Relaxed structures from a DFT study of the step O-H* + HfI4 → O-HfI3* + HI on hydroxylated monoclinic HfO2(-111), with 2.3 terminal OH and 2.3 bridging OH per nm²

They can include metastable forms, forms that only their symmetry keeps from distorting, and reference structures, such as a clean host or a free molecule. Many lattices were held, and may come from another functional. Learned potentials proposed many of the starting structures, and made any amorphous part.

A slab (11 H, 37 Hf, 3 I and 78 O atoms), relaxed in r2SCAN+rVV10 with the first 45 atoms held:
129
Lattice="11.8704 0 0 -4.9449 11.0328 0 0 0 24" pbc="T T F"
H 5.751 0.775 4.754
H 0.148 4.439 4.75
H 6.411 8.122 4.751
O 6.536 0.742 5.306
O 0.933 4.409 5.303
O 7.196 8.091 5.304
H 7.313 2.317 5.539
H 1.708 5.995 5.537
H -3.897 9.674 5.537
O 7.827 3.063 5.944
O 2.221 6.74 5.943
O -3.384 10.418 5.944
O 10.59 0.437 6.467
O 4.985 4.115 6.467
O -0.62 7.793 6.467
O 4.18 0.523 6.641
O -1.425 4.201 6.641
O 4.84 7.878 6.641
Hf 9.5 2.307 7.013
Hf 3.895 5.984 7.013
Hf -1.71 9.662 7.013
O 1.743 1.992 7.059
O 8.008 5.67 7.058
O 2.403 9.348 7.057
Hf 6.26 0.164 7.235
Hf 3.756 2.563 7.218
Hf 0.655 3.841 7.234
Hf -1.849 6.241 7.217
Hf 6.92 7.519 7.234
Hf 4.416 9.918 7.217
O 8.253 0.694 7.278
O 2.648 4.372 7.278
O -2.957 8.05 7.277
Hf 0.508 0.409 7.537
Hf 6.774 4.087 7.537
Hf 1.168 7.764 7.537
O 5.817 2.115 7.938
O 0.213 5.793 7.937
O 6.478 9.47 7.937
O -0.555 2.245 8.128
O 5.71 5.923 8.128
O 0.105 9.6 8.128
O 8.502 3.201 8.479
O 2.897 6.879 8.478
O -2.708 10.556 8.478
O 3.698 2.748 9.182
O -1.899 6.456 9.186
O 4.359 10.127 9.185
O 6.606 0.151 9.536
O 1.006 3.841 9.533
O 7.28 7.514 9.546
O 0.194 0.29 9.679
O 6.468 3.971 9.689
O 0.866 7.657 9.69
Hf -0.121 5.657 10.038
Hf 6.154 9.345 10.049
Hf 5.49 1.98 10.054
Hf -0.283 2.283 10.27
O -1.39 4.088 10.336
Hf 6.003 5.957 10.285
O 4.886 7.774 10.347
Hf 0.393 9.637 10.326
O 4.23 0.402 10.379
O 9.618 1.681 10.425
O 4.015 5.369 10.416
O -1.575 9.028 10.446
Hf 8.505 3.485 10.512
Hf 2.911 7.194 10.487
Hf -2.682 10.837 10.496
Hf 8.348 0.121 10.741
Hf 2.774 3.799 10.708
Hf -2.848 7.464 10.748
O 1.743 1.78 11.052
O 8.045 5.463 11.088
O 2.421 9.169 11.089
O 7.22 1.941 11.27
O 1.625 5.649 11.267
O -3.947 9.324 11.265
O 4.54 2.989 11.602
O -1.054 6.645 11.609
O 5.184 10.361 11.585
O -0.293 2.578 12.31
O 5.997 6.216 12.294
O 0.377 9.862 12.389
O 3.187 7.234 12.624
O 8.818 3.511 12.685
O -2.345 10.954 12.743
O 2.399 3.676 12.754
O -3.195 7.31 12.825
O 3.05 11.005 12.849
Hf 1.41 1.678 13.151
Hf 7.74 5.358 13.244
Hf 2.139 9.022 13.248
Hf 1.98 5.606 13.445
O 6.267 8.742 13.42
O 5.463 1.399 13.641
Hf 7.567 1.916 13.586
Hf 4.494 3.286 13.593
O 0.019 5.028 13.592
Hf -1.116 6.847 13.576
Hf -3.609 9.272 13.563
Hf 5.147 10.557 13.552
O 0.236 0.069 13.671
O 6.497 3.769 13.65
Hf 5.021 7.172 13.749
Hf -1.27 3.426 13.838
O 0.922 7.404 13.781
Hf -0.603 10.748 13.927
O 4.018 5.312 14.033
O 9.675 1.532 14.088
O -1.541 8.832 14.084
O -2.343 5.309 14.322
O 3.941 8.999 14.307
O 3.023 1.97 14.446
O 0.455 2.593 14.845
O 6.656 6.368 14.804
O 1.158 9.998 14.87
H 7.174 7.113 15.235
O 7.888 8.59 15.427
H 1.665 10.66 15.377
O 7.439 1.588 15.531
O 1.944 4.772 15.519
H 2.724 5.156 15.956
H 6.684 1.883 16.058
Hf 1.981 2.765 16.092
H -3.33 8.724 16.124
I -1.89 10.996 16.743
I 4.725 3.582 16.856
I 0.655 2.816 18.477

A slab (11 H, 37 Hf, 3 I and 78 O atoms), relaxed in rev-vdW-DF2 with the first 45 atoms held:
129
Lattice="11.8704 0 0 -4.9449 11.0328 0 0 0 24" pbc="T T F"
H 5.751 0.775 4.754
H 0.148 4.439 4.75
H 6.411 8.122 4.751
O 6.536 0.742 5.306
O 0.933 4.409 5.303
O 7.196 8.091 5.304
H 7.313 2.317 5.539
H 1.708 5.995 5.537
H -3.897 9.674 5.537
O 7.827 3.063 5.944
O 2.221 6.74 5.943
O -3.384 10.418 5.944
O 10.59 0.437 6.467
O 4.985 4.115 6.467
O -0.62 7.793 6.467
O 4.18 0.523 6.641
O -1.425 4.201 6.641
O 4.84 7.878 6.641
Hf 9.5 2.307 7.013
Hf 3.895 5.984 7.013
Hf -1.71 9.662 7.013
O 1.743 1.992 7.059
O 8.008 5.67 7.058
O 2.403 9.348 7.057
Hf 6.26 0.164 7.235
Hf 3.756 2.563 7.218
Hf 0.655 3.841 7.234
Hf -1.849 6.241 7.217
Hf 6.92 7.519 7.234
Hf 4.416 9.918 7.217
O 8.253 0.694 7.278
O 2.648 4.372 7.278
O -2.957 8.05 7.277
Hf 0.508 0.409 7.537
Hf 6.774 4.087 7.537
Hf 1.168 7.764 7.537
O 5.817 2.115 7.938
O 0.213 5.793 7.937
O 6.478 9.47 7.937
O -0.555 2.245 8.128
O 5.71 5.923 8.128
O 0.105 9.6 8.128
O 8.502 3.201 8.479
O 2.897 6.879 8.478
O -2.708 10.556 8.478
O 3.693 2.748 9.195
O -1.903 6.455 9.2
O 4.355 10.127 9.198
O 1.011 3.842 9.547
O 6.609 0.151 9.551
O 7.282 7.514 9.56
O 0.195 0.287 9.695
O 6.468 3.967 9.704
O 0.866 7.653 9.708
Hf 5.491 1.978 10.068
Hf -0.12 5.656 10.053
Hf 6.153 9.343 10.062
Hf -0.28 2.284 10.292
Hf 6.004 5.957 10.309
O 4.226 0.402 10.401
O 9.618 1.676 10.439
O -1.393 4.088 10.357
O 4.013 5.363 10.432
O 4.881 7.771 10.367
Hf 0.395 9.638 10.356
Hf 8.499 3.479 10.53
Hf 2.903 7.186 10.507
O -1.576 9.022 10.461
Hf -2.689 10.829 10.511
Hf 2.773 3.791 10.743
Hf 8.346 0.116 10.773
Hf -2.85 7.458 10.78
O 1.743 1.778 11.082
O 8.043 5.461 11.12
O 2.419 9.166 11.123
O 7.216 1.936 11.306
O 1.621 5.637 11.308
O -3.954 9.316 11.299
O 4.546 2.984 11.637
O -1.05 6.64 11.645
O 5.189 10.357 11.621
O -0.301 2.569 12.345
O 5.988 6.207 12.332
O 0.366 9.857 12.43
O 8.82 3.507 12.72
O 3.187 7.228 12.66
O 2.403 3.66 12.808
O -2.348 10.941 12.773
O -3.195 7.303 12.871
O 3.05 10.998 12.895
Hf 1.41 1.667 13.193
Hf 7.739 5.35 13.291
Hf 2.131 9.017 13.297
Hf 1.983 5.599 13.502
O 6.267 8.731 13.46
Hf 7.569 1.91 13.646
Hf 4.49 3.271 13.641
O 0.019 5.018 13.637
Hf -1.118 6.838 13.624
Hf -3.609 9.266 13.616
Hf 5.144 10.544 13.599
O 0.235 0.063 13.736
O 5.471 1.391 13.687
O 6.496 3.764 13.716
Hf 5.018 7.161 13.808
O 0.921 7.398 13.847
Hf -1.272 3.415 13.893
Hf -0.614 10.751 13.992
O 4.018 5.301 14.101
O -1.543 8.827 14.15
O 9.672 1.523 14.154
O -2.345 5.298 14.39
O 3.938 8.988 14.373
O 3.033 1.923 14.501
O 0.456 2.582 14.9
O 6.659 6.361 14.868
O 1.157 10 14.933
H 7.181 7.119 15.304
H 1.674 10.681 15.429
O 7.875 8.591 15.494
O 7.432 1.562 15.601
O 1.94 4.762 15.594
H 2.726 5.152 16.04
H 6.68 1.885 16.137
Hf 1.981 2.738 16.163
H -3.344 8.734 16.204
I -1.88 10.982 16.822
I 4.723 3.57 16.912
I 0.669 2.759 18.56

A slab (11 H, 37 Hf, 3 I and 78 O atoms), relaxed in PBEsol with the first 45 atoms held:
129
Lattice="11.8704 0 0 -4.9449 11.0328 0 0 0 24" pbc="T T F"
H 5.751 0.775 4.754
H 0.148 4.439 4.75
H 6.411 8.122 4.751
O 6.536 0.742 5.306
O 0.933 4.409 5.303
O 7.196 8.091 5.304
H 7.313 2.317 5.539
H 1.708 5.995 5.537
H -3.897 9.674 5.537
O 7.827 3.063 5.944
O 2.221 6.74 5.943
O -3.384 10.418 5.944
O 10.59 0.437 6.467
O 4.985 4.115 6.467
O -0.62 7.793 6.467
O 4.18 0.523 6.641
O -1.425 4.201 6.641
O 4.84 7.878 6.641
Hf 9.5 2.307 7.013
Hf 3.895 5.984 7.013
Hf -1.71 9.662 7.013
O 1.743 1.992 7.059
O 8.008 5.67 7.058
O 2.403 9.348 7.057
Hf 6.26 0.164 7.235
Hf 3.756 2.563 7.218
Hf 0.655 3.841 7.234
Hf -1.849 6.241 7.217
Hf 6.92 7.519 7.234
Hf 4.416 9.918 7.217
O 8.253 0.694 7.278
O 2.648 4.372 7.278
O -2.957 8.05 7.277
Hf 0.508 0.409 7.537
Hf 6.774 4.087 7.537
Hf 1.168 7.764 7.537
O 5.817 2.115 7.938
O 0.213 5.793 7.937
O 6.478 9.47 7.937
O -0.555 2.245 8.128
O 5.71 5.923 8.128
O 0.105 9.6 8.128
O 8.502 3.201 8.479
O 2.897 6.879 8.478
O -2.708 10.556 8.478
O 3.699 2.754 9.183
O -1.897 6.458 9.187
O 4.361 10.131 9.184
O 6.606 0.155 9.538
O 1.008 3.845 9.534
O 7.28 7.517 9.546
O 0.198 0.291 9.679
O 6.472 3.972 9.687
O 0.869 7.656 9.691
Hf -0.119 5.653 10.033
Hf 6.153 9.341 10.043
Hf 5.487 1.979 10.05
Hf -0.278 2.289 10.269
O -1.392 4.089 10.33
Hf 6.006 5.961 10.286
O 4.882 7.774 10.341
Hf 0.396 9.641 10.328
O 4.226 0.404 10.372
O 9.621 1.685 10.433
O 4.017 5.374 10.421
O -1.574 9.029 10.449
Hf 8.501 3.487 10.514
Hf 2.905 7.193 10.493
Hf -2.687 10.835 10.497
Hf 8.349 0.125 10.743
Hf 2.777 3.806 10.717
Hf -2.847 7.467 10.753
O 1.739 1.785 11.056
O 8.04 5.466 11.094
O 2.419 9.171 11.095
O 7.221 1.943 11.274
O 1.624 5.643 11.277
O -3.95 9.319 11.27
O 4.545 2.997 11.6
O -1.054 6.636 11.609
O 5.184 10.357 11.583
O -0.291 2.596 12.312
O 5.996 6.226 12.296
O 0.371 9.866 12.384
O 3.184 7.231 12.633
O 8.816 3.516 12.687
O -2.354 10.95 12.733
O 2.411 3.678 12.766
O -3.19 7.315 12.827
O 3.056 11.01 12.844
Hf 1.407 1.674 13.152
Hf 7.736 5.365 13.252
Hf 2.13 9.027 13.256
O 6.272 8.755 13.433
Hf 1.991 5.609 13.461
Hf 5.142 10.556 13.548
O 5.46 1.406 13.617
Hf 7.569 1.916 13.577
Hf 4.493 3.281 13.597
O 0.029 5.035 13.628
Hf -1.114 6.847 13.574
Hf -3.601 9.281 13.56
O 0.232 0.074 13.676
O 6.504 3.766 13.679
Hf -1.271 3.431 13.838
Hf 5.028 7.177 13.758
O 0.921 7.41 13.791
Hf -0.601 10.755 13.93
O 9.664 1.544 14.101
O 4.032 5.317 14.055
O -1.536 8.836 14.083
O -2.339 5.31 14.318
O 3.943 9.005 14.299
O 3.031 1.941 14.437
O 6.671 6.392 14.801
O 0.451 2.589 14.853
O 1.17 10.048 14.859
H 7.207 7.182 15.213
H 1.691 10.803 15.272
O 7.891 8.546 15.417
O 7.378 1.429 15.505
O 1.993 4.744 15.525
H 2.845 5.072 15.902
H 6.628 1.788 16.026
Hf 1.986 2.739 16.089
H -3.317 8.678 16.12
I -1.962 10.97 16.702
I 4.749 3.492 16.818
I 0.778 2.788 18.523
